Relaxed structures: Fm-3m Au(100) on Fm-3m TbAs(100)

2 cells of Au(100) on 1 of TbAs(100), with [010] along [011]; the film is strained by +0.2% and +0.2% in the plane and −0.3% along its normal. The learned potential PET-MAD placed the film on the substrate, for up to three pairs of terminations. DFT then relaxed up to 6 Å on each side of the interface, with the rest of the substrate held and the rest of the film rigid, and the same atoms of each slab alone.

The interface (As4Au12Tb4), relaxed in r2SCAN+rVV10:
20
Lattice="4.1182 0 0 0 4.1182 0 0 0 34.56" pbc="T T F"
As 4.117 0.005 6.541
Tb 2.056 2.065 6.681
Tb 0 0.003 9.474
As 2.056 2.062 9.503
As 4.112 0.024 12.386
Tb 2.053 2.082 12.388
Tb 4.107 0.127 15.247
As 2.05 2.161 15.339
Au 2.021 0.833 17.632
Au 4.08 2.909 17.865
Au 4.077 0.848 19.808
Au 2.017 2.941 19.847
Au 2.016 0.888 21.851
Au 4.074 2.926 21.865
Au 4.074 0.882 23.897
Au 2.014 2.941 23.897
Au 2.008 0.873 25.958
Au 4.067 2.932 25.958
Au 4.068 0.873 27.988
Au 2.009 2.932 27.988

The strained slab of Fm-3m Au(100) alone (Au12), relaxed in r2SCAN+rVV10:
12
Lattice="4.1182 0 0 0 4.1182 0 0 0 24" pbc="T T F"
Au 2 0.906 6.938
Au 4.059 2.965 6.938
Au 4.059 0.906 8.963
Au 2 2.965 8.963
Au 2.001 0.906 10.995
Au 4.06 2.966 10.995
Au 4.06 0.906 13.025
Au 2.001 2.965 13.025
Au 1.995 0.897 15.086
Au 4.054 2.956 15.086
Au 4.055 0.897 17.116
Au 1.996 2.956 17.116
